Relaxed surfaces of CsSc6Os2Fe2Te2 (P4/mmm)

Miller indices refer to the conventional cell with roughly a = 4.6 Å, c = 14.7 Å. A slab's termination, or an adsorbate's site, needn't be the most stable one. Unless it was free, the lattice is the bulk crystal's, which may come from another functional.

A (001) slab (4 Cs, 8 Fe, 8 Os, 24 Sc and 8 Te atoms), relaxed in r2SCAN:
52
Lattice="6.5509 0 0 0 6.5509 0 0 0 45.5688" pbc="T T F"
Cs 0 0 8.632
Te 3.275 0 10.457
Te 0 3.275 10.457
Sc 1.644 1.644 12.403
Sc 4.907 1.644 12.403
Sc 1.644 4.907 12.403
Sc 4.907 4.907 12.403
Os 0 0 13.789
Os 3.275 3.275 13.809
Fe 3.275 0 14.181
Fe 0 3.275 14.181
Sc 1.634 1.634 15.489
Sc 4.916 1.634 15.489
Sc 1.634 4.916 15.489
Sc 4.916 4.916 15.489
Fe 3.275 0 16.801
Fe 0 3.275 16.801
Os 0 0 17.178
Os 3.275 3.275 17.18
Sc 1.637 1.637 18.574
Sc 4.914 1.637 18.574
Sc 1.637 4.914 18.574
Sc 4.914 4.914 18.574
Te 3.275 0 20.519
Te 0 3.275 20.519
Cs 0 0 22.781
Cs 3.275 3.275 22.788
Te 3.275 0 25.05
Te 0 3.275 25.05
Sc 1.639 1.639 26.994
Sc 4.912 1.639 26.994
Sc 1.639 4.912 26.994
Sc 4.912 4.912 26.994
Os 0 0 28.389
Os 3.275 3.275 28.391
Fe 3.275 0 28.768
Fe 0 3.275 28.768
Sc 1.641 1.641 30.08
Sc 4.91 1.641 30.08
Sc 1.641 4.91 30.08
Sc 4.91 4.91 30.08
Fe 3.275 0 31.388
Fe 0 3.275 31.388
Os 0 0 31.76
Os 3.275 3.275 31.78
Sc 1.632 1.632 33.166
Sc 4.919 1.632 33.166
Sc 1.632 4.919 33.166
Sc 4.919 4.919 33.166
Te 3.275 0 35.112
Te 0 3.275 35.112
Cs 3.275 3.275 36.937

A (001) slab with Cs beyond the crystal's formula (3 Cs, 4 Fe, 4 Os, 12 Sc and 4 Te atoms, net moment 0.1 μB), relaxed in r2SCAN:
27
Lattice="4.6322 0 0 0 4.6322 0 0 0 45.5688" pbc="T T F"
Cs 0 0 8.499
Te 2.316 2.316 10.338
Sc 2.316 0 12.404
Sc 0 2.316 12.404
Os 0 0 13.789
Fe 2.316 2.316 14.157
Sc 2.316 0 15.485
Sc 0 2.316 15.485
Fe 2.316 2.316 16.798
Os 0 0 17.17
Sc 2.316 0 18.569
Sc 0 2.316 18.569
Te 2.316 2.316 20.515
Cs 0 0 22.784
Te 2.316 2.316 25.053
Sc 2.316 0 26.999
Sc 0 2.316 26.999
Os 0 0 28.399
Fe 2.316 2.316 28.771
Sc 2.316 0 30.083
Sc 0 2.316 30.083
Fe 2.316 2.316 31.412
Os 0 0 31.781
Sc 2.316 0 33.165
Sc 0 2.316 33.165
Te 2.316 2.316 35.23
Cs 0 0 37.066
